Relaxed structures from a DFT study of these cases:
- bis(ethylcyclopentadienyl)ruthenium adsorbed on a full inhibitor layer of butanal (bound by butanal → C4H7O* + ½ H2; 5.6 per nm²) on bare TiN(100)
- the reaction Ru(EtCp)2 → C14H17Ru* + H* (by C-H scission, on the surface's metal atoms; Ru(EtCp)2 = bis(ethylcyclopentadienyl)ruthenium) at a full inhibitor layer of butanal (bound by butanal → C4H7O* + ½ H2; 5.6 per nm²) on bare TiN(100)
- the reaction [C4H7O]* + Ru(EtCp)2 → EtCp* + [C4H7O]Ru(EtCp)* (Ru(EtCp)2 = bis(ethylcyclopentadienyl)ruthenium) at a full inhibitor layer of butanal (bound by butanal → C4H7O* + ½ H2; 5.6 per nm²) on bare TiN(100)
- bis(ethylcyclopentadienyl)ruthenium adsorbed on a full inhibitor layer of butanal (bound by butanal → C4H7O* + ½ H2; 5.6 per nm²), less one molecule per cell, on bare TiN(100)
- the reaction Ru(EtCp)2 → C14H17Ru* + H* (by C-H scission, on the surface's metal atoms; Ru(EtCp)2 = bis(ethylcyclopentadienyl)ruthenium) at a full inhibitor layer of butanal (bound by butanal → C4H7O* + ½ H2; 5.6 per nm²), less one molecule per cell, on bare TiN(100)
- the reaction [C4H7O]* + Ru(EtCp)2 → EtCp* + [C4H7O]Ru(EtCp)* (Ru(EtCp)2 = bis(ethylcyclopentadienyl)ruthenium) at a full inhibitor layer of butanal (bound by butanal → C4H7O* + ½ H2; 5.6 per nm²), less one molecule per cell, on bare TiN(100)

They can include metastable forms and reference structures, such as a clean host or a free molecule. Learned potentials proposed many of the starting structures, and made any amorphous part.

A slab (C40H70N80O10Ti80), relaxed in r2SCAN+rVV10 with the first 80 atoms held:
280
Lattice="13.3585 0 0 0 13.3585 0 0 0 27.5" pbc="T T F"
N 0 0 6
N 6.679 0 6
Ti 4.676 0.668 6
Ti 11.355 0.668 6
N 2.672 1.336 6
N 9.351 1.336 6
Ti 0.668 2.004 6
Ti 7.347 2.004 6
N 5.343 2.672 6
N 12.023 2.672 6
Ti 3.34 3.34 6
Ti 10.019 3.34 6
N 1.336 4.008 6
N 8.015 4.008 6
Ti 6.011 4.676 6
Ti 12.691 4.676 6
N 4.008 5.343 6
N 10.687 5.343 6
Ti 2.004 6.011 6
Ti 8.683 6.011 6
N 0 6.679 6
N 6.679 6.679 6
Ti 4.676 7.347 6
Ti 11.355 7.347 6
N 2.672 8.015 6
N 9.351 8.015 6
Ti 0.668 8.683 6
Ti 7.347 8.683 6
N 5.343 9.351 6
N 12.023 9.351 6
Ti 3.34 10.019 6
Ti 10.019 10.019 6
N 1.336 10.687 6
N 8.015 10.687 6
Ti 6.011 11.355 6
Ti 12.691 11.355 6
N 4.008 12.023 6
N 10.687 12.023 6
Ti 2.004 12.691 6
Ti 8.683 12.691 6
Ti 0 0 8.112
Ti 6.679 0 8.112
N 4.676 0.668 8.112
N 11.355 0.668 8.112
Ti 2.672 1.336 8.112
Ti 9.351 1.336 8.112
N 0.668 2.004 8.112
N 7.347 2.004 8.112
Ti 5.343 2.672 8.112
Ti 12.023 2.672 8.112
N 3.34 3.34 8.112
N 10.019 3.34 8.112
Ti 1.336 4.008 8.112
Ti 8.015 4.008 8.112
N 6.011 4.676 8.112
N 12.691 4.676 8.112
Ti 4.008 5.343 8.112
Ti 10.687 5.343 8.112
N 2.004 6.011 8.112
N 8.683 6.011 8.112
Ti 0 6.679 8.112
Ti 6.679 6.679 8.112
N 4.676 7.347 8.112
N 11.355 7.347 8.112
Ti 2.672 8.015 8.112
Ti 9.351 8.015 8.112
N 0.668 8.683 8.112
N 7.347 8.683 8.112
Ti 5.343 9.351 8.112
Ti 12.023 9.351 8.112
N 3.34 10.019 8.112
N 10.019 10.019 8.112
Ti 1.336 10.687 8.112
Ti 8.015 10.687 8.112
N 6.011 11.355 8.112
N 12.691 11.355 8.112
Ti 4.008 12.023 8.112
Ti 10.687 12.023 8.112
N 2.004 12.691 8.112
N 8.683 12.691 8.112
N 6.678 -0.001 10.236
Ti 4.666 0.651 10.226
Ti 11.368 0.66 10.219
N 2.674 1.34 10.234
N 9.353 1.332 10.244
Ti 0.669 1.985 10.225
Ti 7.35 2.022 10.218
N 5.338 2.665 10.244
N 12.023 2.677 10.226
Ti 3.346 3.362 10.218
Ti 10.004 3.354 10.211
N 1.326 4.004 10.25
Ti 6.011 4.663 10.232
Ti 12.676 4.712 10.213
Ti 2.016 6.004 10.233
Ti 8.711 6.007 10.226
Ti 4.673 7.345 10.228
Ti 11.351 7.355 10.232
Ti 0.64 8.669 10.223
Ti 7.362 8.715 10.228
Ti 3.372 10.036 10.215
Ti 10.029 9.996 10.229
N 1.339 10.678 10.236
Ti 6.007 11.331 10.217
Ti 12.689 11.364 10.225
N 10.683 12.016 10.236
Ti 1.992 12.692 10.225
Ti 8.677 12.672 10.22
N 8.012 4.012 10.264
N 4.012 5.347 10.268
N 10.688 5.351 10.262
N 0.003 6.683 10.272
N 6.69 6.683 10.256
N 2.669 8.023 10.257
N 9.351 8.013 10.275
N 5.35 9.342 10.265
N 12.023 9.352 10.269
N 8.021 10.689 10.271
N 4.008 12.026 10.259
N 0.001 13.356 10.266
Ti 6.669 0.006 12.213
Ti 2.662 1.326 12.219
Ti 12.033 2.654 12.198
N 12.676 4.661 12.247
Ti 1.331 10.698 12.21
Ti 10.694 12.04 12.218
N 4.672 0.678 12.326
N 11.35 0.673 12.335
Ti 9.343 1.329 12.304
N 0.664 1.999 12.344
N 7.328 1.979 12.3
Ti 5.328 2.684 12.306
N 3.31 3.326 12.297
N 10.048 3.337 12.259
Ti 1.334 4.01 12.297
N 6.039 4.679 12.318
N 2.039 6.013 12.31
N 8.675 5.989 12.287
Ti 6.673 6.667 12.25
N 4.68 7.324 12.309
N 11.364 7.349 12.312
Ti 2.692 8.015 12.278
N 0.678 8.696 12.339
N 7.342 8.689 12.29
N 3.326 10.03 12.275
N 10.025 10.036 12.316
N 6.01 11.362 12.315
N 12.696 11.364 12.311
N 1.999 12.689 12.324
N 8.688 12.709 12.316
Ti 8.025 3.989 12.424
Ti 13.354 6.692 12.436
Ti 4 5.34 12.47
Ti 9.36 8.019 12.501
Ti 5.364 9.361 12.47
Ti 4.012 12.02 12.519
Ti 13.348 0.003 12.596
Ti 10.693 5.334 12.561
Ti 12.04 9.36 12.574
Ti 8.021 10.713 12.554
O 8.26 3.601 14.343
O 0.197 6.333 14.302
O 9.11 7.939 14.317
O 5.115 9.191 14.31
O 4.159 5.009 14.378
O 10.691 5.324 14.383
O 11.981 9.374 14.396
O 7.96 10.871 14.385
O 3.961 12.109 14.37
O 13.291 13.306 14.424
C 9.188 2.745 14.696
H 12.795 3.828 14.688
H 8.151 0.873 14.778
C 9.106 1.385 14.817
C 5.008 4.067 14.758
C 0.91 5.322 14.765
H 3.746 2.36 14.868
C 4.761 2.74 14.931
H 10.164 3.191 14.916
C 0.481 4.04 14.909
H 6.029 4.409 14.949
C 4.18 8.492 14.949
H 2.714 9.969 14.935
H 6.771 2.161 15.018
H 2.298 13.147 14.965
H 1.928 5.563 15.075
H 7.855 5.732 15.101
H 11.184 1.101 15.208
C 8.118 7.817 15.189
C 2.943 8.949 15.235
H 10.259 12.974 15.222
H 5.65 0.821 15.261
H 1.271 2.079 15.324
H 4.497 7.5 15.263
H 10.331 10.151 15.329
C 3.267 12.769 15.297
H 0.547 10.949 15.366
H 6.17 10.98 15.377
C 10.227 0.672 15.519
C 5.845 1.871 15.504
C 7.495 6.67 15.515
C 11.2 9.505 15.47
C 7.247 11.113 15.489
H 1.134 7.858 15.618
C 11.014 5.561 15.655
H 7.83 8.751 15.673
C 13.259 12.901 15.697
C 1.187 3.065 15.799
H 11.928 6.136 15.775
H 2.201 3.42 16.004
C 0.263 11.685 16.116
C 1.986 8.267 16.17
H 5.598 6.093 16.346
H 12.947 0.315 16.397
H 3.083 6.397 16.507
H 9.39 4.59 16.567
C 6.499 6.643 16.635
C 11.4 8.851 16.618
C 3.692 12.96 16.551
C 10.32 5.13 16.717
H 12.261 8.191 16.699
C 7.802 11.447 16.663
H 8.882 11.561 16.71
H 1.56 9.046 16.809
H 4.667 12.571 16.828
H 12.734 2.605 16.904
H 6.178 7.668 16.85
C 10.072 0.79 17.035
C 6.061 2.027 17.009
C 0.4 2.933 17.106
C 2.608 7.202 17.07
H 1.852 0.279 17.344
H 6.931 1.446 17.326
H 10.111 1.841 17.328
H 6.25 3.074 17.253
H 9.11 0.391 17.361
H 3.147 1.435 17.515
C 0.387 11.266 17.543
H 10.86 0.254 17.565
C 2.916 0.362 17.576
H 5.202 1.697 17.591
H 0.334 3.901 17.607
H 9.713 9.704 17.575
H 13.322 10.262 17.643
H 7.417 5 17.731
H 1.844 6.751 17.708
H 3.374 7.642 17.714
H 9.81 7.969 17.689
C 10.416 8.884 17.738
H 0.861 2.219 17.79
H 1.459 11.155 17.763
H 5.988 11.314 17.754
C 7.056 6.015 17.914
C 7.027 11.606 17.93
C 10.755 5.384 18.124
H 11.761 5.818 18.121
H 7.006 12.659 18.242
H 7.896 6.599 18.295
H 12.016 12.175 18.467
H 0.092 13.201 18.527
H 11.399 3.367 18.642
H 10.103 6.134 18.588
C 13.101 12.168 18.584
H 6.29 5.965 18.691
H 7.595 9.712 18.834
H 9.711 3.708 19.02
C 10.717 4.136 19.005
C 3.194 13.249 19
C 11.041 8.987 19.126
C 7.598 10.776 19.081
H 2.967 12.187 19.116
H 4.249 0.028 19.254
H 11.763 8.183 19.289
H 11.565 9.935 19.257
H 8.63 11.063 19.296
H 13.324 11.806 19.589
H 2.6 0.446 19.728
H 10.28 8.913 19.906
H 10.991 4.375 20.034
H 7.014 10.919 19.992

A slab (C50H81N80O9RuTi80), relaxed in r2SCAN+rVV10 with the first 80 atoms held:
301
Lattice="13.3585 0 0 0 13.3585 0 0 0 32.5" pbc="T T F"
N 0 0 6
N 6.679 0 6
Ti 4.676 0.668 6
Ti 11.355 0.668 6
N 2.672 1.336 6
N 9.351 1.336 6
Ti 0.668 2.004 6
Ti 7.347 2.004 6
N 5.343 2.672 6
N 12.023 2.672 6
Ti 3.34 3.34 6
Ti 10.019 3.34 6
N 1.336 4.008 6
N 8.015 4.008 6
Ti 6.011 4.676 6
Ti 12.691 4.676 6
N 4.008 5.343 6
N 10.687 5.343 6
Ti 2.004 6.011 6
Ti 8.683 6.011 6
N 0 6.679 6
N 6.679 6.679 6
Ti 4.676 7.347 6
Ti 11.355 7.347 6
N 2.672 8.015 6
N 9.351 8.015 6
Ti 0.668 8.683 6
Ti 7.347 8.683 6
N 5.343 9.351 6
N 12.023 9.351 6
Ti 3.34 10.019 6
Ti 10.019 10.019 6
N 1.336 10.687 6
N 8.015 10.687 6
Ti 6.011 11.355 6
Ti 12.691 11.355 6
N 4.008 12.023 6
N 10.687 12.023 6
Ti 2.004 12.691 6
Ti 8.683 12.691 6
Ti 0 0 8.112
Ti 6.679 0 8.112
N 4.676 0.668 8.112
N 11.355 0.668 8.112
Ti 2.672 1.336 8.112
Ti 9.351 1.336 8.112
N 0.668 2.004 8.112
N 7.347 2.004 8.112
Ti 5.343 2.672 8.112
Ti 12.023 2.672 8.112
N 3.34 3.34 8.112
N 10.019 3.34 8.112
Ti 1.336 4.008 8.112
Ti 8.015 4.008 8.112
N 6.011 4.676 8.112
N 12.691 4.676 8.112
Ti 4.008 5.343 8.112
Ti 10.687 5.343 8.112
N 2.004 6.011 8.112
N 8.683 6.011 8.112
Ti 0 6.679 8.112
Ti 6.679 6.679 8.112
N 4.676 7.347 8.112
N 11.355 7.347 8.112
Ti 2.672 8.015 8.112
Ti 9.351 8.015 8.112
N 0.668 8.683 8.112
N 7.347 8.683 8.112
Ti 5.343 9.351 8.112
Ti 12.023 9.351 8.112
N 3.34 10.019 8.112
N 10.019 10.019 8.112
Ti 1.336 10.687 8.112
Ti 8.015 10.687 8.112
N 6.011 11.355 8.112
N 12.691 11.355 8.112
Ti 4.008 12.023 8.112
Ti 10.687 12.023 8.112
N 2.004 12.691 8.112
N 8.683 12.691 8.112
Ti 4.674 0.648 10.22
Ti 11.36 0.676 10.226
N 2.674 1.335 10.223
Ti 0.658 1.972 10.206
Ti 7.352 2.025 10.217
N 5.343 2.665 10.244
N 12.021 2.676 10.231
Ti 3.36 3.356 10.197
Ti 10.011 3.352 10.225
N 1.33 4.007 10.235
Ti 6.012 4.673 10.239
Ti 12.66 4.689 10.217
Ti 2.034 6.024 10.231
Ti 8.708 6.002 10.232
N 0.002 6.68 10.243
Ti 4.672 7.346 10.233
Ti 11.338 7.357 10.231
Ti 0.651 8.686 10.229
Ti 7.353 8.705 10.236
Ti 3.37 10.021 10.229
Ti 10.026 9.999 10.225
N 1.339 10.68 10.236
Ti 6.004 11.334 10.219
Ti 12.684 11.361 10.227
N 10.683 12.021 10.239
Ti 2.002 12.679 10.216
Ti 8.678 12.674 10.224
N 6.68 13.357 10.236
N 9.351 1.335 10.254
N 8.012 4.012 10.268
N 4.016 5.346 10.26
N 10.689 5.348 10.268
N 6.689 6.682 10.269
N 2.67 8.025 10.255
N 9.344 8.013 10.272
N 5.349 9.342 10.274
N 12.024 9.352 10.27
N 8.018 10.688 10.27
N 4.009 12.021 10.262
N 13.357 13.351 10.264
Ti 6.671 0.006 12.211
Ti 2.668 1.325 12.199
Ti 12.056 2.669 12.236
Ti 1.348 4.008 12.211
Ti 0.013 6.676 12.232
Ti 1.327 10.691 12.217
Ti 10.693 12.038 12.224
N 4.674 0.673 12.329
N 11.342 0.674 12.333
Ti 9.342 1.338 12.316
N 0.683 2.009 12.294
N 7.322 1.98 12.291
Ti 5.321 2.675 12.3
N 3.311 3.318 12.259
N 10.046 3.339 12.293
N 6.032 4.673 12.337
N 12.717 4.669 12.332
N 8.679 5.989 12.291
Ti 6.676 6.667 12.298
N 4.682 7.318 12.307
N 11.367 7.346 12.323
Ti 2.683 8.009 12.325
N 0.676 8.683 12.347
N 7.331 8.693 12.294
N 3.329 10.032 12.288
N 10.029 10.037 12.311
N 6.005 11.369 12.324
N 12.696 11.37 12.336
N 2.001 12.689 12.3
N 8.686 12.709 12.323
Ti 8.007 3.992 12.44
Ti 3.991 5.331 12.435
N 2.001 6.005 12.364
Ti 13.349 0.011 12.507
Ti 10.694 5.33 12.547
Ti 9.366 8.023 12.469
Ti 5.351 9.348 12.466
Ti 8.016 10.705 12.533
Ti 4.005 12.033 12.524
Ti 12.035 9.347 12.556
O 4.047 4.969 14.338
O 9.103 8.01 14.31
O 0.034 0.243 14.37
O 8.155 3.618 14.354
O 10.71 5.383 14.379
O 5.087 9.24 14.364
O 12.001 9.413 14.397
O 7.949 10.821 14.375
O 3.837 12.114 14.391
H 3.303 7.198 14.465
H 11.96 2.431 14.616
H 7.901 0.975 14.73
H 3.457 2.404 14.811
C 9.046 2.747 14.769
C 4.835 4.003 14.78
H 7.745 5.766 14.816
H 0.673 6.549 14.761
H 1.82 12.179 14.8
C 8.895 1.392 14.865
C 2.999 8.17 14.859
C 4.496 2.7 14.96
H 5.858 4.297 15.028
C 8.012 7.845 15.035
C 3.948 9.141 14.994
H 10.007 3.188 15.057
H 10.478 10.568 15.146
H 6.307 11.812 15.115
H 10.899 0.622 15.154
C 0.26 1.278 15.171
C 12.882 2.4 15.21
C 7.321 6.695 15.193
H 1.02 8.961 15.198
C 2.818 12.223 15.245
H 11.364 7.101 15.286
H 5.302 0.761 15.4
C 11.428 10.085 15.398
C 7.231 11.293 15.391
H 13.168 4.48 15.509
C 10.887 6.137 15.467
H 7.67 8.746 15.546
H 9.606 12.85 15.498
C 9.904 0.54 15.599
C 1.713 8.24 15.646
H 6.4 2.116 15.702
C 1.018 6.894 15.748
H 3.738 9.968 15.682
H 1.13 1.163 15.82
C 5.361 1.788 15.779
H 5.295 6.292 15.836
C 13.123 3.565 16.11
H 1.699 6.127 16.124
C 6.256 6.614 16.247
H 1.918 3.392 16.387
H 0.142 6.936 16.397
C 11.941 10.158 16.633
C 2.937 12.383 16.571
H 12.241 3.717 16.745
C 10.503 5.772 16.694
H 6.088 7.618 16.654
H 1.921 8.605 16.658
C 7.565 11.114 16.676
H 9.993 4.819 16.828
H 12.867 9.628 16.846
H 8.459 10.537 16.906
H 0.836 12.419 16.894
C 1.002 3.456 16.984
H 6.873 4.66 16.985
H 3.929 12.431 17.012
C 9.986 0.913 17.081
C 4.931 1.822 17.248
H 10.243 1.969 17.193
H 10.448 11.485 17.343
H 3.879 1.543 17.351
C 6.686 5.666 17.371
H 5.996 12.318 17.427
C 1.757 12.462 17.485
H 10.747 0.328 17.599
H 9.025 0.748 17.576
H 0.957 2.573 17.627
H 1.091 4.332 17.625
H 11.182 7.57 17.578
H 5.055 2.829 17.653
H 3.86 7.534 17.703
C 11.314 10.945 17.734
H 7.62 6.012 17.821
H 5.301 9.947 17.82
C 6.719 11.592 17.807
H 5.524 1.135 17.857
C 10.763 6.611 17.898
H 1.75 0.069 18.01
H 1.663 10.373 18.027
H 12.023 11.711 18.077
H 3.682 4.903 18.218
H 5.928 5.604 18.156
H 9.817 6.845 18.404
H 12.694 5.787 18.47
C 3.279 7.085 18.496
C 5.98 10.451 18.512
C 1.75 11.341 18.523
H 7.338 12.124 18.541
H 10.097 9.405 18.663
C 3.187 5.687 18.773
C 11.703 5.941 18.904
H 6.684 9.703 18.888
C 10.891 10.102 18.938
H 2.867 2.828 19.117
H 2.678 11.337 19.102
H 11.317 4.965 19.21
H 0.916 11.443 19.221
H 11.729 9.512 19.319
C 2.46 7.773 19.443
H 5.394 10.818 19.358
H 2.321 8.84 19.508
H 11.821 6.552 19.802
H 6.831 7.252 19.844
H 10.526 10.734 19.75
C 2.314 5.497 19.895
H 0.878 3.949 20.087
C 2.824 3.038 20.187
C 1.871 6.796 20.304
H 3.837 3.278 20.515
C 1.874 4.191 20.48
Ru 4.036 6.709 20.502
H 2.502 2.125 20.691
C 6.18 7.07 20.685
H 6.247 4.841 20.902
H 1.197 6.998 21.124
C 5.865 5.792 21.244
H 5.497 9.123 21.256
C 5.474 8.059 21.432
H 1.748 4.31 21.56
C 4.967 5.983 22.344
C 4.728 7.391 22.451
H 4.249 4.013 22.674
H 4.089 7.87 23.176
C 4.446 4.916 23.257
H 2.417 5.666 23.339
H 5.235 4.648 23.971
C 3.194 5.323 24.024
H 2.801 4.487 24.603
H 3.405 6.137 24.721

A slab (C50H81N80O9RuTi80), relaxed in r2SCAN+rVV10 with the first 80 atoms held:
301
Lattice="13.3585 0 0 0 13.3585 0 0 0 32.5" pbc="T T F"
N 0 0 6
N 6.679 0 6
Ti 4.676 0.668 6
Ti 11.355 0.668 6
N 2.672 1.336 6
N 9.351 1.336 6
Ti 0.668 2.004 6
Ti 7.347 2.004 6
N 5.343 2.672 6
N 12.023 2.672 6
Ti 3.34 3.34 6
Ti 10.019 3.34 6
N 1.336 4.008 6
N 8.015 4.008 6
Ti 6.011 4.676 6
Ti 12.691 4.676 6
N 4.008 5.343 6
N 10.687 5.343 6
Ti 2.004 6.011 6
Ti 8.683 6.011 6
N 0 6.679 6
N 6.679 6.679 6
Ti 4.676 7.347 6
Ti 11.355 7.347 6
N 2.672 8.015 6
N 9.351 8.015 6
Ti 0.668 8.683 6
Ti 7.347 8.683 6
N 5.343 9.351 6
N 12.023 9.351 6
Ti 3.34 10.019 6
Ti 10.019 10.019 6
N 1.336 10.687 6
N 8.015 10.687 6
Ti 6.011 11.355 6
Ti 12.691 11.355 6
N 4.008 12.023 6
N 10.687 12.023 6
Ti 2.004 12.691 6
Ti 8.683 12.691 6
Ti 0 0 8.112
Ti 6.679 0 8.112
N 4.676 0.668 8.112
N 11.355 0.668 8.112
Ti 2.672 1.336 8.112
Ti 9.351 1.336 8.112
N 0.668 2.004 8.112
N 7.347 2.004 8.112
Ti 5.343 2.672 8.112
Ti 12.023 2.672 8.112
N 3.34 3.34 8.112
N 10.019 3.34 8.112
Ti 1.336 4.008 8.112
Ti 8.015 4.008 8.112
N 6.011 4.676 8.112
N 12.691 4.676 8.112
Ti 4.008 5.343 8.112
Ti 10.687 5.343 8.112
N 2.004 6.011 8.112
N 8.683 6.011 8.112
Ti 0 6.679 8.112
Ti 6.679 6.679 8.112
N 4.676 7.347 8.112
N 11.355 7.347 8.112
Ti 2.672 8.015 8.112
Ti 9.351 8.015 8.112
N 0.668 8.683 8.112
N 7.347 8.683 8.112
Ti 5.343 9.351 8.112
Ti 12.023 9.351 8.112
N 3.34 10.019 8.112
N 10.019 10.019 8.112
Ti 1.336 10.687 8.112
Ti 8.015 10.687 8.112
N 6.011 11.355 8.112
N 12.691 11.355 8.112
Ti 4.008 12.023 8.112
Ti 10.687 12.023 8.112
N 2.004 12.691 8.112
N 8.683 12.691 8.112
Ti 4.675 0.649 10.215
Ti 11.36 0.677 10.226
N 2.674 1.336 10.221
Ti 0.656 1.972 10.205
Ti 7.354 2.026 10.216
N 5.344 2.666 10.24
N 12.021 2.677 10.233
Ti 3.36 3.357 10.195
Ti 10.013 3.352 10.228
N 1.33 4.007 10.233
Ti 6.013 4.674 10.241
Ti 12.661 4.693 10.221
Ti 2.031 6.026 10.234
Ti 8.707 6.003 10.235
N 0.003 6.679 10.242
Ti 4.672 7.343 10.234
Ti 11.343 7.355 10.238
Ti 0.651 8.68 10.232
Ti 7.35 8.705 10.237
Ti 3.367 10.017 10.229
Ti 10.025 9.998 10.225
N 1.338 10.679 10.236
Ti 6.004 11.332 10.217
Ti 12.683 11.361 10.226
N 10.683 12.021 10.239
Ti 2.003 12.68 10.214
Ti 8.678 12.673 10.222
N 6.681 13.356 10.234
N 9.352 1.336 10.253
N 8.013 4.012 10.269
N 4.015 5.345 10.263
N 10.689 5.349 10.271
N 6.689 6.682 10.271
N 2.67 8.023 10.255
N 9.344 8.013 10.274
N 5.347 9.341 10.276
N 12.023 9.352 10.271
N 8.017 10.688 10.27
N 4.009 12.021 10.259
N 13.357 13.351 10.263
Ti 6.673 0.006 12.207
Ti 2.669 1.326 12.195
Ti 12.058 2.669 12.242
Ti 1.348 4.006 12.208
Ti 0.021 6.674 12.249
Ti 1.325 10.693 12.214
Ti 10.692 12.038 12.223
N 4.676 0.676 12.318
N 11.343 0.673 12.334
Ti 9.345 1.336 12.315
N 0.684 2.007 12.292
N 7.323 1.979 12.29
Ti 5.322 2.672 12.295
N 3.311 3.315 12.254
N 10.047 3.339 12.295
N 6.032 4.672 12.338
N 12.717 4.668 12.338
N 8.678 5.989 12.293
Ti 6.672 6.665 12.306
N 4.679 7.315 12.309
N 11.363 7.349 12.33
Ti 2.684 8.003 12.331
N 0.68 8.69 12.339
N 7.322 8.698 12.293
N 3.323 10.039 12.28
N 10.028 10.036 12.312
N 6.004 11.367 12.323
N 12.695 11.371 12.335
N 2.003 12.69 12.304
N 8.686 12.709 12.321
Ti 8.009 3.99 12.44
Ti 3.988 5.326 12.442
N 2.005 6 12.363
Ti 13.35 0.009 12.499
Ti 9.363 8.027 12.467
Ti 12.032 9.35 12.549
Ti 5.352 9.354 12.47
Ti 8.012 10.708 12.538
Ti 4.008 12.041 12.515
Ti 10.692 5.333 12.552
O 4.042 4.909 14.344
O 9.063 8.014 14.307
O 0.04 0.235 14.375
O 8.161 3.608 14.355
O 10.685 5.386 14.39
H 0.076 7.233 14.44
O 4.997 9.2 14.356
O 12.016 9.417 14.393
O 7.95 10.824 14.375
O 3.887 12.14 14.378
H 11.88 2.359 14.601
H 7.929 0.961 14.692
H 3.48 2.331 14.821
C 9.052 2.743 14.782
C 4.845 3.945 14.763
H 3.508 6.968 14.801
C 3.76 9.077 14.783
C 8.915 1.385 14.859
C 4.519 2.638 14.945
H 7.773 5.742 14.853
C 3.023 7.934 14.901
H 1.914 12.468 14.86
H 5.872 4.242 14.991
H 1.218 5.963 15.021
C 7.952 7.838 14.998
C 0.24 1.298 15.144
H 9.999 3.195 15.097
H 3.283 10.015 15.073
H 10.905 0.585 15.189
C 12.819 2.392 15.166
C 7.303 6.665 15.183
H 10.557 10.635 15.17
H 6.333 11.757 15.234
H 5.368 0.702 15.298
C 0.713 6.897 15.273
H 11.185 7.163 15.277
C 2.913 12.315 15.276
H 12.891 4.487 15.388
C 11.491 10.113 15.403
C 7.285 11.258 15.443
C 10.796 6.164 15.47
H 7.557 8.742 15.46
H 1.255 8.968 15.537
H 9.585 12.844 15.528
C 9.902 0.529 15.618
H 6.46 2.069 15.573
C 1.715 7.98 15.648
C 5.433 1.721 15.699
H 1.127 1.238 15.78
H 5.287 6.196 15.799
C 13.037 3.601 16.012
H 1.856 3.655 15.988
H 0.013 6.7 16.086
C 6.22 6.576 16.219
H 5.995 7.583 16.588
C 12.035 10.169 16.626
C 3.093 12.29 16.602
C 1.029 3.667 16.706
C 10.459 5.789 16.708
H 1.926 7.859 16.717
C 7.713 11.06 16.698
H 12.239 3.675 16.762
H 12.941 9.598 16.818
H 8.635 10.5 16.844
H 10.038 4.8 16.875
H 6.903 4.671 17.018
H 4.093 12.124 16.996
H 1.027 12.539 17.032
C 9.962 0.921 17.097
C 5.098 1.706 17.192
H 10.25 1.969 17.201
H 1.114 4.587 17.289
H 4.061 1.408 17.359
H 1.17 2.828 17.391
C 6.66 5.677 17.377
H 10.579 11.5 17.404
H 10.983 7.668 17.523
H 10.689 0.319 17.643
H 8.983 0.795 17.568
H 5.238 2.702 17.618
H 6.129 12.14 17.598
C 1.97 12.428 17.577
H 5.742 1.009 17.734
C 11.484 10.989 17.742
H 7.562 6.074 17.848
C 10.672 6.682 17.884
C 6.953 11.49 17.905
H 3.563 5.702 17.999
H 1.693 10.311 17.967
H 12.203 11.78 17.995
H 5.88 5.597 18.139
H 5.738 9.7 18.084
H 3.657 8.383 18.188
H 2.098 13.341 18.176
H 12.697 6.062 18.388
H 9.728 6.832 18.424
H 3.113 3.443 18.548
C 1.886 11.231 18.522
H 7.595 12.093 18.56
C 6.408 10.302 18.701
C 3.103 6.293 18.778
H 10.379 9.47 18.837
C 11.716 6.14 18.865
C 3.149 7.719 18.872
H 7.223 9.654 19.033
C 11.186 10.185 19.008
H 2.829 11.097 19.06
H 11.441 5.143 19.221
H 12.066 9.618 19.326
H 1.091 11.357 19.261
C 3.006 3.369 19.631
H 5.856 10.63 19.586
H 1 4.144 19.693
H 11.819 6.792 19.736
H 10.892 10.841 19.83
H 2.72 2.342 19.865
C 2.33 5.789 19.875
H 6.843 7.388 19.852
C 2.396 8.107 20.022
H 3.986 3.567 20.069
C 1.975 4.361 20.149
H 2.231 9.116 20.364
H 6.22 4.865 20.557
C 1.897 6.92 20.638
Ru 4.079 6.864 20.644
C 6.249 7.098 20.704
C 5.911 5.761 21.074
H 1.838 4.234 21.227
H 1.282 6.877 21.525
C 5.658 7.977 21.658
H 5.733 9.054 21.662
H 4.4 3.806 22.324
C 5.11 5.802 22.26
C 4.957 7.182 22.614
C 4.611 4.617 23.027
H 2.578 5.318 23.26
H 4.408 7.558 23.464
H 5.418 4.252 23.674
C 3.379 4.902 23.875
H 3.014 3.992 24.351
H 3.598 5.622 24.665
